Relaxed structures: Pn-3m Cu2O(110) on P-4m2 CdZnTe2(001) [zincblende (100)]

3 cells of Cu2O(110) on 4 of CdZnTe2(001), with [1-10] along [110]; the film is strained by +4.5% and −1.5% in the plane and −2.7% along its normal. The learned potential PET-MAD placed the film on the substrate, for up to three pairs of terminations. DFT then relaxed up to 6 Å on each side of the interface, with the rest of the substrate held and the rest of the film rigid, and the same atoms of each slab alone.

The strained slab of Pn-3m Cu2O(110) alone (96 Cu and 48 O atoms), relaxed in r2SCAN+rVV10:
144
Lattice="4.4305 4.4305 0 -8.861 8.861 0 0 0 35.84" pbc="T T F"
Cu 0.442 3.942 7.129
Cu -2.522 6.882 7.129
Cu -5.469 9.841 7.129
O 1.745 2.634 7.576
O -1.203 5.59 7.576
O -4.165 8.536 7.577
O 2.304 6.513 7.795
O -0.657 9.46 7.795
O -3.608 12.418 7.795
Cu -1.815 3.857 7.868
Cu 0.53 6.201 7.867
Cu -4.778 6.804 7.867
Cu -2.431 9.144 7.867
Cu -7.727 9.762 7.866
Cu -5.382 12.102 7.865
Cu 3.123 5.694 9.2
Cu 0.166 8.644 9.2
Cu -2.787 11.599 9.2
Cu 1.163 3.222 9.32
Cu -1.784 6.179 9.32
Cu -4.745 9.127 9.32
Cu -1.586 3.772 10.642
O 0.233 4.157 10.641
O 3.986 4.831 10.604
Cu 0.617 5.975 10.642
Cu -4.54 6.723 10.642
O -2.722 7.108 10.64
O 1.034 7.786 10.604
Cu -2.34 8.927 10.642
Cu -7.494 9.678 10.642
O -5.676 10.062 10.641
O -1.922 10.738 10.604
Cu -5.292 11.881 10.642
Cu 1.021 3.369 12.085
Cu 3.235 5.584 12.088
Cu -1.933 6.322 12.085
Cu 0.282 8.538 12.088
Cu -4.887 9.276 12.085
Cu -2.672 11.491 12.088
O 1.806 2.581 13.545
Cu -1.566 3.738 13.544
O -1.147 5.535 13.545
Cu 0.651 5.948 13.544
O 2.447 6.371 13.546
Cu -4.52 6.692 13.544
O -4.101 8.488 13.545
Cu -2.303 8.902 13.544
O -0.507 9.325 13.546
Cu -7.473 9.646 13.544
Cu -5.257 11.855 13.544
O -3.461 12.279 13.546
Cu 1.02 3.369 15.005
Cu 3.236 5.584 15.002
Cu -1.934 6.322 15.005
Cu 0.282 8.537 15.002
Cu -4.887 9.276 15.005
Cu -2.671 11.491 15.002
Cu -1.565 3.733 16.461
O 0.232 4.156 16.462
O 4.021 4.796 16.462
Cu 0.649 5.954 16.461
Cu -4.518 6.687 16.461
O -2.722 7.11 16.462
O 1.068 7.75 16.462
Cu -2.304 8.907 16.461
Cu -7.472 9.64 16.461
O -5.676 10.063 16.462
O -1.886 10.703 16.462
Cu -5.258 11.861 16.461
Cu 1.021 3.369 17.919
Cu 3.235 5.584 17.922
Cu -1.933 6.322 17.919
Cu 0.282 8.538 17.922
Cu -4.887 9.276 17.919
Cu -2.672 11.491 17.922
O 1.806 2.581 19.379
Cu -1.566 3.738 19.378
O -1.147 5.535 19.379
Cu 0.651 5.948 19.378
O 2.447 6.371 19.379
Cu -4.52 6.692 19.378
O -4.101 8.488 19.379
Cu -2.303 8.902 19.378
O -0.507 9.325 19.379
Cu -7.473 9.646 19.378
Cu -5.257 11.855 19.378
O -3.461 12.279 19.379
Cu 1.02 3.369 20.838
Cu 3.236 5.584 20.836
Cu -1.934 6.322 20.838
Cu 0.282 8.537 20.836
Cu -4.887 9.276 20.838
Cu -2.671 11.491 20.836
Cu -1.565 3.733 22.295
O 0.232 4.156 22.296
O 4.021 4.796 22.296
Cu 0.649 5.954 22.295
Cu -4.518 6.687 22.295
O -2.722 7.11 22.296
O 1.068 7.75 22.296
Cu -2.304 8.907 22.295
Cu -7.472 9.64 22.295
O -5.676 10.063 22.296
O -1.886 10.703 22.296
Cu -5.258 11.861 22.295
Cu 1.021 3.369 23.753
Cu 3.235 5.584 23.755
Cu -1.933 6.322 23.753
Cu 0.282 8.538 23.755
Cu -4.887 9.276 23.753
Cu -2.672 11.491 23.755
O 1.769 2.62 25.238
Cu -1.615 3.77 25.2
O -1.185 5.574 25.238
Cu 0.62 5.996 25.199
O 2.431 6.389 25.174
Cu -4.569 6.724 25.2
O -4.139 8.527 25.238
Cu -2.334 8.95 25.199
O -0.522 9.342 25.174
Cu -7.522 9.678 25.2
Cu -5.287 11.904 25.199
O -3.476 12.296 25.174
Cu 3.348 5.475 26.508
Cu 0.394 8.428 26.508
Cu -2.56 11.382 26.508
Cu 0.929 3.456 26.673
Cu -2.024 6.409 26.673
Cu -4.978 9.363 26.673
Cu -1.684 3.976 27.971
Cu 0.398 6.063 27.972
Cu -4.638 6.93 27.971
Cu -2.556 9.016 27.972
Cu -7.591 9.883 27.971
Cu -5.51 11.97 27.972
O 0.091 4.287 28.054
O -2.862 7.241 28.054
O -5.816 10.194 28.054
O 3.946 4.862 28.213
O 0.993 7.816 28.213
O -1.961 10.77 28.213
Cu 2.644 6.153 28.732
Cu -0.309 9.107 28.732
Cu -3.263 12.06 28.732
